Relaxed structures from a DFT study of self-trapped holes (a peroxide at charge +2) in amorphous In-Ga-Zn oxide (In:Ga:Zn = 3:2:1)

They can include metastable forms and reference structures, such as a clean host or a free molecule. Learned potentials proposed many of the starting structures, and made any amorphous part.

A periodic cell (Ga24In36O102Zn12, charge +2), relaxed in r2SCAN:
174
Lattice="12.9878 0 0 0 12.9878 0 0 0 12.9878" pbc="T T T"
O 10.19 11.456 0.069
In 0.297 4.343 0.175
O 0.648 11.879 0.172
O 8.992 9.161 0.416
Ga 10.28 0.305 0.472
O 12.394 9.532 0.621
O 0.701 2.325 0.799
In 2.684 11.933 0.813
O 2.895 5.79 0.927
Ga 0.363 7.987 0.927
O 5.497 0.641 1.135
Ga 4.205 4.467 1.088
In 7.44 1.495 1.237
O 10.566 6.771 1.33
O 5.62 5.566 1.436
O 0.097 6.19 1.44
O 6.569 8.109 1.409
O 7.562 3.61 1.502
O 11.602 3.963 1.521
In 8.619 7.485 1.645
In 5.941 10.131 1.61
Ga 12.472 11.207 1.593
O 9.564 1.452 1.823
Zn 9.342 10.47 1.804
O 3.922 10.743 1.931
O 11.674 12.939 1.925
O 7.631 11.282 2.125
In 11.864 2.073 2.277
In 2.065 2.41 2.345
O 1.508 8.285 2.33
Ga 11.507 5.585 2.371
O 2.771 0.381 2.536
O 4.039 3.173 2.468
In 1.905 6.278 2.765
O 10.966 10.575 2.8
O 0.882 10.955 2.841
In 5.573 7.103 3.021
In 4.824 0.725 3.079
O 1.438 4.268 3.054
Ga 7.324 4.444 3.098
O 7.641 6.251 3.192
O 8.872 8.471 3.501
O 6.934 1.209 3.582
O 0.531 1.666 3.618
O 5.324 9.238 3.615
Zn 9.109 1.691 3.698
Zn 10.847 12.28 3.75
O 3.821 6.287 3.833
Ga 0.842 9.281 3.807
Ga 3.83 10.455 3.77
O 12.319 8.117 3.982
Zn 4.07 4.292 4.125
O 5.326 11.856 4.094
In 7.423 11.991 4.061
In 1.309 12.668 4.051
O 8.508 3.496 4.193
O 11.038 5.476 4.161
O 10.962 2.46 4.251
O 5.983 4.294 4.417
In 10.613 9.133 4.369
O 2.667 9.075 4.533
O 9.21 12.918 4.547
Ga 8.213 7.233 4.811
Ga 10.118 4.027 4.923
Zn 1.116 4.301 4.949
O 1.179 6.275 4.925
O 12.359 12.61 4.923
O 2.947 11.671 5.031
O 4.602 1.335 5.115
Zn 12.286 6.718 5.329
O 6.361 7.533 5.309
In 6.591 2.455 5.414
Ga 6.032 9.363 5.391
O 0.354 10.108 5.534
O 7.509 10.425 5.478
In 12.408 1.696 5.607
O 2.915 3.637 5.578
In 2.932 7.158 5.639
O 10.521 10.699 5.724
Ga 3.066 1.84 5.948
O 8.172 5.693 5.932
O 1.497 0.882 5.985
Zn 4.752 12.249 6.013
O 9.412 8.052 6.074
O 0.005 3.621 6.319
Ga 12.143 11.327 6.285
In 2.224 10.169 6.397
Zn 9.197 0.265 6.49
In 6.145 5.598 6.491
O 4.744 10.116 6.482
O 8.213 1.934 6.635
O 10.248 3.853 6.783
O 4.101 5.924 6.802
O 11.038 0.699 6.915
In 8.986 9.915 6.989
O 5.681 3.482 7.056
O 11.499 6.348 7.068
O 2.297 8.279 7.234
O 5.818 0.031 7.439
Ga 11.861 4.576 7.408
In 9.384 6.289 7.522
In 3.597 4.107 7.664
O 3.26 1.862 7.807
O 0.09 11.753 7.828
O 8.745 11.909 7.826
Ga 8.853 2.991 8.025
In 1.492 0.426 8.076
Zn 4.454 9.785 8.339
O 3.158 12.166 8.291
O 7.343 9.631 8.42
O 2.632 10.777 8.387
O 12.963 1.768 8.511
O 10.66 10.069 8.48
In 5.316 1.747 8.609
O 8.528 4.693 8.649
O 6.156 6.219 8.611
Ga 11.254 1.018 8.668
In 6.745 11.713 8.749
Zn 1.976 7.922 9.05
O 2.02 4.221 9.061
O 12.094 4.439 9.233
O 9.367 7.582 9.154
O 7.271 2.39 9.256
O 10.024 2.173 9.382
Ga 0.528 3.268 9.415
Ga 9.635 11.411 9.446
O 4.686 3.689 9.524
O 0.228 7.41 9.461
In 11.39 8.376 9.456
O 3.839 8.436 9.584
Ga 12.693 11.531 9.645
In 6.71 4.452 9.677
Ga 5.072 7.076 9.77
Ga 8.005 8.633 9.835
O 5.074 10.941 9.831
O 11.108 12.531 9.793
O 1.095 12.706 10.234
O 8.073 12.395 10.297
O 4.817 0.779 10.419
In 3.338 12.297 10.518
Zn 12.891 5.911 10.577
O 9.078 10.003 10.73
O 12.476 10.071 10.719
O 6.464 8.041 10.785
In 3.153 4.287 10.866
O 3.913 6.204 10.95
In 8.105 1.494 10.956
O 0.243 2.776 11.16
In 10.997 3.078 11.196
In 4.752 9.603 11.446
O 11.015 7.651 11.483
O 6.428 5.047 11.643
O 9.024 3.305 11.716
O 1.441 5.336 11.701
O 11.56 5.024 11.893
O 2.941 10.71 11.873
Zn 1.046 10.022 11.974
In 0.564 0.865 12.155
In 8.084 11.282 12.23
O 11.39 1.28 12.341
O 6.686 2.374 12.306
In 10.745 9.557 12.273
O 2.835 0.511 12.374
In 4.744 1.569 12.371
Ga 2.853 6.933 12.409
O 1.408 8.092 12.382
Ga 10.312 6.267 12.504
O 3.745 3.39 12.643
O 6.161 10.664 12.601
O 8.453 0.335 12.74
Ga 7.7 4.174 12.705
In 6.145 6.846 12.694
O 4.367 8.039 12.757
O 8.485 6.035 12.896

A periodic cell (Ga24In36O102Zn12, charge +2), relaxed in HSE06:
174
Lattice="12.9878 0 0 0 12.9878 0 0 0 12.9878" pbc="T T T"
In 0.281 4.323 0.135
O 10.13 11.454 0.067
O 0.667 11.884 0.21
O 9.035 9.108 0.45
Ga 10.252 0.298 0.481
O 12.395 9.533 0.629
O 0.729 2.321 0.788
In 2.704 11.954 0.813
O 2.886 5.82 0.909
Ga 0.365 7.98 0.928
O 5.496 0.691 1.149
Ga 4.192 4.495 1.068
In 7.432 1.522 1.222
O 10.546 6.703 1.336
O 5.6 5.601 1.389
O 0.09 6.176 1.411
O 6.588 8.107 1.413
O 7.544 3.626 1.504
O 11.621 3.915 1.491
In 5.956 10.115 1.601
Ga 12.478 11.2 1.62
In 8.627 7.456 1.667
O 9.517 1.421 1.821
Zn 9.331 10.459 1.795
O 3.945 10.761 1.917
O 11.655 12.927 1.93
O 7.622 11.259 2.144
In 11.896 2.043 2.264
In 2.072 2.412 2.345
Ga 11.524 5.532 2.343
O 4.011 3.217 2.445
O 1.479 8.256 2.352
O 2.791 0.387 2.543
In 1.895 6.253 2.751
O 10.951 10.573 2.808
O 0.87 10.944 2.874
O 1.409 4.258 3.041
In 5.572 7.096 2.997
In 4.841 0.696 3.09
Ga 7.351 4.43 3.123
O 7.612 6.245 3.204
O 8.882 8.432 3.516
O 6.934 1.201 3.612
O 0.549 1.634 3.603
O 5.327 9.233 3.601
Zn 9.102 1.676 3.696
Ga 3.841 10.449 3.748
O 3.825 6.281 3.804
Ga 0.845 9.27 3.829
Zn 10.86 12.265 3.779
O 12.312 8.144 4.026
Zn 4.089 4.289 4.127
O 11.093 5.424 4.134
O 5.347 11.847 4.096
In 7.437 11.984 4.058
In 1.327 12.657 4.055
O 10.985 2.416 4.222
O 8.554 3.5 4.186
O 6.001 4.252 4.418
In 10.596 9.132 4.372
O 2.687 9.062 4.514
O 9.212 12.903 4.557
Ga 8.182 7.24 4.832
Ga 10.173 3.988 4.904
Zn 1.132 4.294 4.946
O 1.194 6.268 4.915
O 12.383 12.59 4.943
O 2.963 11.658 5.006
O 4.602 1.315 5.115
Zn 12.29 6.697 5.309
O 6.339 7.543 5.313
In 6.578 2.437 5.431
Ga 6.031 9.37 5.378
O 7.513 10.422 5.473
In 12.421 1.675 5.592
O 2.919 3.613 5.568
In 2.945 7.138 5.613
O 0.41 10.097 5.571
O 10.557 10.672 5.744
O 1.508 0.87 5.987
Ga 3.075 1.827 5.953
O 8.139 5.719 5.959
Zn 4.78 12.247 6.006
O 9.388 8.063 6.088
O 12.968 3.605 6.281
Ga 12.183 11.294 6.294
In 2.293 10.148 6.371
Zn 9.206 0.284 6.494
In 6.136 5.595 6.508
O 4.757 10.129 6.486
O 8.196 1.94 6.648
O 4.093 5.876 6.75
O 10.244 3.846 6.765
O 11.034 0.758 6.912
O 11.479 6.323 7.036
In 8.992 9.926 6.989
O 5.668 3.472 7.057
O 2.377 8.269 7.217
Ga 11.857 4.562 7.386
O 5.803 0.032 7.469
In 9.386 6.302 7.519
In 3.599 4.09 7.663
O 3.264 1.851 7.806
O 8.748 11.911 7.819
O 0.062 11.781 7.855
Ga 8.857 3.007 8.019
In 1.481 0.427 8.073
O 3.11 12.149 8.338
O 7.362 9.652 8.427
Zn 4.446 9.796 8.352
O 2.62 10.783 8.361
O 12.977 1.769 8.525
O 10.645 10.07 8.503
In 5.307 1.752 8.626
O 8.508 4.705 8.628
O 6.104 6.213 8.614
Ga 11.259 1.044 8.665
In 6.752 11.715 8.742
Zn 1.961 7.942 9.016
O 2.032 4.183 9.064
O 12.128 4.46 9.197
O 9.372 7.586 9.157
O 7.258 2.405 9.264
O 10.037 2.207 9.379
Ga 0.521 3.27 9.434
Ga 9.63 11.423 9.441
O 4.68 3.703 9.52
O 0.211 7.447 9.463
In 11.377 8.401 9.488
O 3.84 8.449 9.599
In 6.699 4.462 9.663
Ga 12.673 11.56 9.669
Ga 5.069 7.093 9.795
Ga 8.018 8.647 9.835
O 5.081 10.961 9.83
O 11.089 12.556 9.785
O 8.061 12.417 10.279
O 1.078 12.72 10.266
O 4.792 0.805 10.435
Zn 12.882 5.904 10.543
In 3.33 12.324 10.535
O 9.07 10.022 10.742
O 12.46 10.101 10.742
O 6.477 8.049 10.777
In 3.153 4.32 10.859
In 8.069 1.514 10.956
O 3.9 6.229 10.97
O 0.182 2.756 11.161
In 10.97 3.052 11.235
In 4.763 9.637 11.438
O 11.002 7.666 11.496
O 6.445 5.074 11.617
O 9.006 3.293 11.733
O 1.407 5.296 11.67
O 11.524 5.015 11.871
O 2.953 10.735 11.872
Zn 1.042 10.042 11.991
In 0.554 0.86 12.169
In 8.071 11.324 12.195
O 6.666 2.392 12.308
In 10.734 9.561 12.296
O 2.838 0.522 12.387
O 11.384 1.265 12.377
In 4.73 1.597 12.38
Ga 2.896 6.99 12.431
O 1.431 8.111 12.403
Ga 10.3 6.269 12.499
O 3.75 3.418 12.62
O 6.188 10.657 12.602
O 8.432 0.356 12.718
Ga 7.684 4.188 12.703
In 6.182 6.867 12.685
O 4.413 8.076 12.743
O 8.472 6.044 12.893

A periodic cell (Ga24In36O102Zn12, charge +1, net moment 1 μB), relaxed in r2SCAN:
174
Lattice="12.9878 0 0 0 12.9878 0 0 0 12.9878" pbc="T T T"
O 10.202 11.46 0.095
O 0.68 11.837 0.125
In 0.314 4.385 0.181
O 8.996 9.171 0.441
Ga 10.321 0.313 0.466
O 12.364 9.498 0.715
O 0.724 2.373 0.793
In 2.717 11.939 0.814
O 2.918 5.819 0.934
Ga 0.423 8.026 0.956
O 5.503 0.651 1.131
Ga 4.228 4.49 1.079
In 7.452 1.487 1.23
O 10.577 6.751 1.343
O 5.649 5.577 1.447
O 6.591 8.119 1.42
O 7.573 3.6 1.485
O 0.141 6.225 1.472
O 11.646 3.998 1.553
In 8.639 7.485 1.65
In 5.955 10.144 1.616
Ga 12.512 11.205 1.573
O 9.61 1.466 1.819
Zn 9.352 10.488 1.822
O 11.733 12.954 1.898
O 3.959 10.787 1.983
O 7.642 11.299 2.139
In 11.887 2.093 2.277
In 2.088 2.462 2.343
Ga 11.552 5.619 2.401
O 1.566 8.323 2.366
O 2.796 0.428 2.526
O 4.057 3.217 2.469
In 1.962 6.327 2.807
O 10.979 10.611 2.808
O 0.916 10.98 2.832
In 5.597 7.126 3.034
In 4.848 0.72 3.083
O 1.516 4.325 3.126
Ga 7.331 4.455 3.074
O 7.664 6.258 3.197
O 8.918 8.464 3.504
O 6.966 1.231 3.558
O 0.56 1.716 3.609
O 5.354 9.257 3.638
Zn 9.125 1.714 3.688
Zn 10.868 12.328 3.71
Ga 0.883 9.324 3.844
Ga 3.858 10.474 3.823
O 3.851 6.354 3.891
O 12.36 8.134 3.999
In 1.34 12.71 4.014
Zn 4.075 4.346 4.126
O 5.366 11.884 4.129
In 7.455 12.01 4.073
O 8.531 3.521 4.179
O 11.073 5.49 4.186
O 10.989 2.465 4.26
O 5.997 4.319 4.404
In 10.651 9.161 4.363
O 9.239 12.947 4.541
O 2.675 9.155 4.607
Ga 8.255 7.233 4.815
Ga 10.145 4.031 4.923
O 12.387 12.652 4.87
Zn 1.175 4.378 5.014
O 1.232 6.353 5.022
O 2.972 11.733 5.021
O 4.652 1.385 5.102
O 6.408 7.553 5.321
In 6.614 2.491 5.407
Zn 12.307 6.745 5.357
Ga 6.084 9.385 5.407
O 0.35 10.157 5.527
O 7.575 10.427 5.464
In 12.456 1.711 5.62
O 2.962 3.666 5.613
In 2.95 7.32 5.732
O 10.524 10.729 5.708
Ga 3.107 1.858 5.934
O 8.189 5.695 5.943
O 1.543 0.896 5.962
O 9.455 8.047 6.075
Zn 4.774 12.234 6.053
O 0.035 3.639 6.321
Ga 12.123 11.406 6.254
Zn 9.23 0.265 6.491
In 6.147 5.646 6.489
O 4.835 10.176 6.49
In 2.135 10.431 6.528
O 8.228 1.928 6.627
O 10.276 3.812 6.778
O 4.096 5.997 6.83
O 11.096 0.622 6.897
In 9.026 9.912 6.991
O 5.708 3.533 7.054
O 11.5 6.322 7.07
O 2.474 8.568 7.34
Ga 11.871 4.56 7.414
O 5.834 0.032 7.468
In 9.396 6.293 7.532
In 3.632 4.142 7.665
O 3.309 1.818 7.793
O 0.175 11.718 7.75
O 8.799 11.913 7.838
Ga 8.891 2.966 8.027
In 1.653 0.336 8.05
O 2.974 11.652 8.134
Zn 4.307 9.916 8.317
O 0.067 1.705 8.416
O 7.392 9.629 8.418
O 10.672 10.019 8.455
In 5.337 1.747 8.622
O 6.172 6.245 8.614
Ga 11.355 0.948 8.655
O 8.569 4.673 8.655
In 6.799 11.694 8.739
O 2.048 4.19 9.05
Zn 1.829 8.274 9.125
O 12.128 4.365 9.227
O 9.365 7.549 9.182
O 10.088 2.111 9.345
O 7.296 2.388 9.254
Ga 0.578 3.187 9.361
O 0.177 7.358 9.404
Ga 9.73 11.39 9.446
O 4.712 3.7 9.516
In 11.368 8.359 9.513
O 3.891 8.541 9.636
Ga 12.886 11.401 9.61
In 6.732 4.468 9.659
Ga 5.069 7.138 9.741
O 11.257 12.449 9.746
Ga 8.031 8.638 9.844
O 1.374 10.095 9.757
O 5.097 10.989 9.814
O 1.175 12.783 10.193
O 8.132 12.395 10.296
O 4.717 0.786 10.388
In 3.314 12.221 10.441
Zn 12.935 5.856 10.521
O 9.112 9.998 10.732
O 6.499 8.046 10.795
O 12.283 10.068 10.822
In 8.14 1.483 10.949
In 3.174 4.311 10.857
O 3.947 6.229 10.941
O 0.281 2.745 11.115
In 11.043 3.057 11.152
In 4.818 9.62 11.437
O 10.986 7.624 11.521
O 6.457 5.042 11.635
O 9.06 3.292 11.697
O 1.463 5.346 11.695
Zn 1.161 10.014 11.84
O 11.588 4.997 11.887
O 3.077 10.76 11.967
In 0.617 0.87 12.144
In 8.133 11.286 12.225
O 11.427 1.276 12.325
O 6.693 2.349 12.279
In 10.762 9.532 12.329
O 2.826 0.537 12.402
In 4.73 1.557 12.354
Ga 2.896 6.961 12.406
O 1.447 8.122 12.398
Ga 10.333 6.228 12.522
O 3.784 3.416 12.63
O 6.219 10.667 12.608
O 8.486 0.344 12.746
Ga 7.724 4.157 12.685
In 6.175 6.847 12.69
O 4.41 8.052 12.766
O 8.502 6.011 12.91

A periodic cell (Ga24In36O102Zn12, charge +1, net moment 1 μB), relaxed in HSE06:
174
Lattice="12.9878 0 0 0 12.9878 0 0 0 12.9878" pbc="T T T"
In 0.294 4.359 0.149
O 10.145 11.46 0.09
O 0.705 11.845 0.167
Ga 10.294 0.305 0.478
O 9.038 9.119 0.473
O 12.37 9.504 0.717
O 0.75 2.364 0.785
In 2.747 11.965 0.804
O 2.91 5.854 0.914
Ga 0.42 8.018 0.965
O 5.502 0.705 1.142
Ga 4.213 4.521 1.058
In 7.449 1.516 1.223
O 5.626 5.616 1.396
O 0.129 6.211 1.448
O 10.554 6.68 1.353
O 6.61 8.118 1.424
O 7.558 3.62 1.49
O 11.663 3.946 1.529
In 5.978 10.128 1.605
Ga 12.521 11.196 1.603
In 8.646 7.459 1.673
O 9.572 1.44 1.821
Zn 9.346 10.48 1.805
O 11.71 12.934 1.912
O 3.986 10.8 1.955
O 7.638 11.279 2.155
In 11.91 2.057 2.265
In 2.09 2.455 2.344
O 4.024 3.261 2.443
Ga 11.565 5.562 2.377
O 1.535 8.288 2.395
O 2.816 0.428 2.532
In 1.95 6.295 2.791
O 10.962 10.599 2.819
O 0.9 10.964 2.873
In 5.592 7.118 3.007
In 4.865 0.692 3.092
O 1.474 4.309 3.103
Ga 7.362 4.44 3.104
O 7.629 6.253 3.212
O 8.914 8.427 3.522
O 6.969 1.226 3.583
O 0.572 1.674 3.593
O 5.362 9.253 3.62
Zn 9.123 1.698 3.692
Ga 3.874 10.47 3.785
Zn 10.885 12.3 3.755
O 3.853 6.339 3.856
Ga 0.895 9.31 3.874
In 1.354 12.694 4.023
Zn 4.097 4.336 4.127
O 12.356 8.17 4.062
O 5.393 11.875 4.125
In 7.471 12.001 4.069
O 11.013 2.424 4.235
O 8.58 3.526 4.174
O 11.127 5.444 4.164
O 6.015 4.27 4.402
In 10.624 9.148 4.361
O 2.714 9.133 4.587
O 9.241 12.929 4.554
Ga 8.213 7.241 4.84
Ga 10.203 3.994 4.905
O 12.409 12.619 4.912
Zn 1.183 4.359 5.004
O 1.242 6.333 5.001
O 2.999 11.722 4.975
O 4.652 1.361 5.103
Zn 12.315 6.725 5.348
O 6.375 7.566 5.331
In 6.6 2.473 5.424
Ga 6.072 9.395 5.396
O 7.568 10.428 5.47
In 12.468 1.686 5.611
O 2.963 3.639 5.6
O 0.45 10.144 5.584
In 2.956 7.283 5.702
O 10.572 10.688 5.73
Ga 3.114 1.842 5.942
O 1.556 0.878 5.958
O 8.145 5.723 5.973
Zn 4.805 12.25 6.041
O 9.422 8.056 6.09
O 0.009 3.622 6.287
Ga 12.186 11.332 6.265
Zn 9.236 0.293 6.498
In 6.132 5.646 6.513
O 4.821 10.184 6.488
In 2.279 10.382 6.486
O 8.205 1.942 6.643
O 10.262 3.826 6.763
O 4.085 5.949 6.782
O 11.067 0.746 6.898
O 11.483 6.3 7.048
In 9.031 9.923 6.994
O 5.687 3.524 7.052
O 2.49 8.51 7.313
Ga 11.867 4.546 7.397
O 5.834 0.045 7.489
In 9.396 6.3 7.528
In 3.626 4.123 7.661
O 3.31 1.799 7.794
O 0.1 11.771 7.8
O 8.811 11.919 7.832
In 1.643 0.299 8.036
Ga 8.897 2.984 8.025
O 2.959 11.637 8.114
Zn 4.348 9.97 8.348
O 0.098 1.685 8.437
O 7.397 9.664 8.425
O 10.651 10.018 8.479
In 5.328 1.762 8.634
O 8.546 4.686 8.64
O 6.12 6.247 8.619
Ga 11.365 0.973 8.654
In 6.821 11.723 8.735
O 2.056 4.159 9.049
Zn 1.797 8.253 9.07
O 12.154 4.363 9.196
O 9.358 7.561 9.175
O 7.28 2.408 9.265
O 10.099 2.143 9.352
Ga 0.578 3.174 9.374
O 0.136 7.367 9.409
Ga 9.729 11.404 9.444
O 4.702 3.722 9.511
In 11.348 8.374 9.54
In 6.717 4.483 9.648
O 3.911 8.586 9.636
Ga 12.85 11.428 9.639
Ga 5.064 7.169 9.761
Ga 8.037 8.662 9.839
O 1.308 10.054 9.777
O 5.117 11.047 9.831
O 11.23 12.484 9.758
O 1.184 12.76 10.217
O 8.127 12.431 10.282
O 4.701 0.827 10.404
Zn 12.914 5.833 10.493
In 3.322 12.264 10.456
O 9.094 10.024 10.74
In 3.168 4.353 10.847
O 6.509 8.062 10.785
O 12.261 10.087 10.837
O 3.907 6.275 10.94
In 8.111 1.513 10.952
O 0.226 2.711 11.111
In 11.019 3.029 11.187
In 4.833 9.66 11.427
O 10.961 7.636 11.532
O 6.466 5.071 11.612
O 9.045 3.289 11.715
O 1.419 5.292 11.668
O 11.549 4.982 11.875
Zn 1.159 10.032 11.877
O 3.091 10.79 11.95
In 0.615 0.866 12.158
In 8.121 11.334 12.189
O 6.678 2.374 12.286
In 10.755 9.539 12.343
O 2.832 0.555 12.409
O 11.426 1.266 12.369
In 4.72 1.598 12.364
Ga 2.943 7.028 12.432
O 1.47 8.14 12.429
Ga 10.317 6.228 12.518
O 3.79 3.452 12.603
O 6.248 10.663 12.608
O 8.466 0.37 12.731
Ga 7.704 4.172 12.685
In 6.217 6.872 12.679
O 4.461 8.093 12.75
O 8.483 6.023 12.909
